Relaxed structures: Mo(110) on NaTaO3(010) (orthorhombic perovskite structure)

The metal film is strained to fit the substrate, and the learned potential PET-MAD placed it. DFT then relaxed the substrate's upper half and the film's two nearest planes, with the rest of the film rigid.

The substrate's slab alone (16 Na, 48 O and 16 Ta atoms), relaxed in r2SCAN+rVV10:
80
Lattice="5.4348 5.5038 0 -5.4348 5.5038 0 0 0 35.5538" pbc="T T F"
Na -1.484 3.98 5.5
Na -1.484 9.484 5.5
O 0.295 2.871 5.948
O -3.243 5.152 5.887
O 2.192 5.152 5.887
O 0.295 8.375 5.948
Na -1.618 6.709 6.636
Na 3.817 6.709 6.636
Ta 1.242 4.029 6.962
Ta 1.242 9.533 6.962
O -2.585 2.97 7.484
O 2.85 2.97 7.484
O -0.201 5.275 7.498
O -0.201 10.779 7.498
O 1.143 3.884 9.1
O 1.143 9.388 9.1
O -3.809 6.637 9.268
O 1.625 6.637 9.268
Ta 0.058 0.085 9.435
Ta 0.058 5.589 9.435
Ta -2.64 2.81 9.454
Ta -2.64 8.314 9.454
O -1.131 1.579 9.598
O -1.131 7.083 9.598
O -1.525 4.309 9.819
O 3.91 4.309 9.819
O 2.32 2.685 11.369
Na -0.018 2.945 11.358
O -5.033 5.394 11.372
O 0.402 5.394 11.372
Na -2.691 5.666 11.366
Na 2.743 5.666 11.366
O 2.32 8.188 11.369
Na -0.018 8.449 11.358
O -1.141 1.59 13.015
O -1.576 4.342 13.015
O 3.858 4.342 13.015
O -1.141 7.094 13.015
Ta 0 0 13.305
Ta -2.717 2.752 13.305
Ta 2.717 2.752 13.305
Ta 0 5.504 13.305
O 1.137 3.908 13.577
O -3.856 6.663 13.618
O 1.579 6.664 13.617
O 1.137 9.412 13.577
Na 0.023 2.599 15.241
O -2.318 2.873 15.237
O -0.398 5.562 15.238
O 5.035 5.563 15.24
Na 0.024 8.102 15.24
O -2.317 8.376 15.236
Na -2.733 5.316 15.256
Na 2.699 5.316 15.255
O 1.193 3.954 16.789
O 1.193 9.456 16.79
O -3.853 6.682 17.013
O 1.584 6.683 17.009
Ta -5.361 5.45 17.156
Ta 0.069 5.465 17.158
Ta -2.676 8.186 17.171
Ta 2.772 8.178 17.174
O -1.098 1.619 17.336
O -1.1 7.124 17.331
O -1.57 4.372 17.512
O 3.861 4.372 17.514
O -2.919 2.984 19.114
O 2.514 2.981 19.113
O 0.14 5.288 19.124
O 0.135 10.788 19.126
Ta -1.462 4.223 19.646
Ta 3.967 4.22 19.648
Na 1.164 1.512 19.977
Na 1.163 7.004 19.995
O -0.516 3.091 20.711
O -2.413 5.379 20.659
O 3.014 5.37 20.67
O -0.516 8.591 20.704
Na -4.176 4.229 21.073
Na 1.26 4.219 21.123

The substrate's slab alone (16 Na, 48 O and 16 Ta atoms), relaxed in r2SCAN+rVV10:
80
Lattice="5.4348 5.5038 0 -5.4348 5.5038 0 0 0 35.5538" pbc="T T F"
Na -1.484 3.98 5.5
Na -1.484 9.484 5.5
O 0.295 2.871 5.948
O -3.243 5.152 5.887
O 2.192 5.152 5.887
O 0.295 8.375 5.948
Na -1.618 6.709 6.636
Na 3.817 6.709 6.636
Ta 1.242 4.029 6.962
Ta 1.242 9.533 6.962
O -2.585 2.97 7.484
O 2.85 2.97 7.484
O -0.201 5.275 7.498
O -0.201 10.779 7.498
O 1.143 3.884 9.1
O 1.143 9.388 9.1
O -3.809 6.637 9.268
O 1.625 6.637 9.268
Ta 0.058 0.085 9.435
Ta 0.058 5.589 9.435
Ta -2.64 2.81 9.454
Ta -2.64 8.314 9.454
O -1.131 1.579 9.598
O -1.131 7.083 9.598
O -1.525 4.309 9.819
O 3.91 4.309 9.819
O 2.32 2.685 11.369
Na -0.018 2.945 11.358
O -5.033 5.394 11.372
O 0.402 5.394 11.372
Na -2.691 5.666 11.366
Na 2.743 5.666 11.366
O 2.32 8.188 11.369
Na -0.018 8.449 11.358
O -1.141 1.59 13.015
O -1.576 4.342 13.015
O 3.858 4.342 13.015
O -1.141 7.094 13.015
Ta 0 0 13.305
Ta -2.717 2.752 13.305
Ta 2.717 2.752 13.305
Ta 0 5.504 13.305
O 1.136 3.907 13.576
O -3.855 6.663 13.619
O 1.58 6.663 13.619
O 1.136 9.411 13.576
Na 0.026 2.592 15.24
O -2.318 2.873 15.237
O -0.4 5.564 15.239
O 5.035 5.564 15.239
Na 0.026 8.096 15.24
O -2.318 8.377 15.237
Na -2.734 5.311 15.255
Na 2.701 5.311 15.255
O 1.189 3.949 16.792
O 1.189 9.453 16.792
O -3.852 6.68 17.01
O 1.583 6.68 17.01
Ta -5.359 5.447 17.156
Ta 0.076 5.447 17.156
Ta -2.66 8.173 17.174
Ta 2.775 8.173 17.174
O -1.094 1.623 17.334
O -1.094 7.126 17.334
O -1.579 4.377 17.511
O 3.856 4.377 17.511
O -2.918 2.98 19.11
O 2.517 2.98 19.11
O 0.124 5.295 19.126
O 0.124 10.799 19.126
Ta -1.483 4.235 19.648
Ta 3.952 4.235 19.648
Na 1.088 1.558 19.97
Na 1.088 7.062 19.97
O -0.531 3.116 20.726
O -2.435 5.391 20.659
O 3 5.391 20.659
O -0.531 8.62 20.726
Na -4.212 4.291 21.133
Na 1.223 4.291 21.133

The strained film alone (36 Mo atoms), relaxed in r2SCAN+rVV10:
36
Lattice="5.4348 5.5038 0 -5.4348 5.5038 0 0 0 35.5538" pbc="T T F"
Mo 0.295 2.229 23.313
Mo -1.517 4.063 23.313
Mo 1.502 4.675 23.313
Mo 4.522 5.286 23.313
Mo -3.328 5.898 23.313
Mo -0.309 6.509 23.313
Mo 2.71 7.121 23.313
Mo -2.121 8.344 23.313
Mo 0.899 8.955 23.313
Mo -1.214 1.924 25.518
Mo 1.805 2.536 25.518
Mo -3.026 3.759 25.518
Mo -0.007 4.37 25.518
Mo 3.013 4.982 25.518
Mo -4.837 5.593 25.518
Mo -1.818 6.205 25.518
Mo 1.201 6.816 25.518
Mo -0.611 8.651 25.518
Mo 0.294 2.231 27.801
Mo -1.518 4.065 27.801
Mo 1.501 4.677 27.801
Mo 4.52 5.289 27.801
Mo -3.33 5.9 27.801
Mo -0.31 6.512 27.801
Mo 2.709 7.123 27.801
Mo -2.122 8.346 27.801
Mo 0.897 8.958 27.801
Mo -1.216 1.925 30.024
Mo 1.803 2.537 30.024
Mo -3.028 3.76 30.024
Mo -0.008 4.371 30.024
Mo 3.011 4.983 30.024
Mo -4.839 5.594 30.024
Mo -1.82 6.206 30.024
Mo 1.199 6.817 30.024
Mo -0.612 8.652 30.024
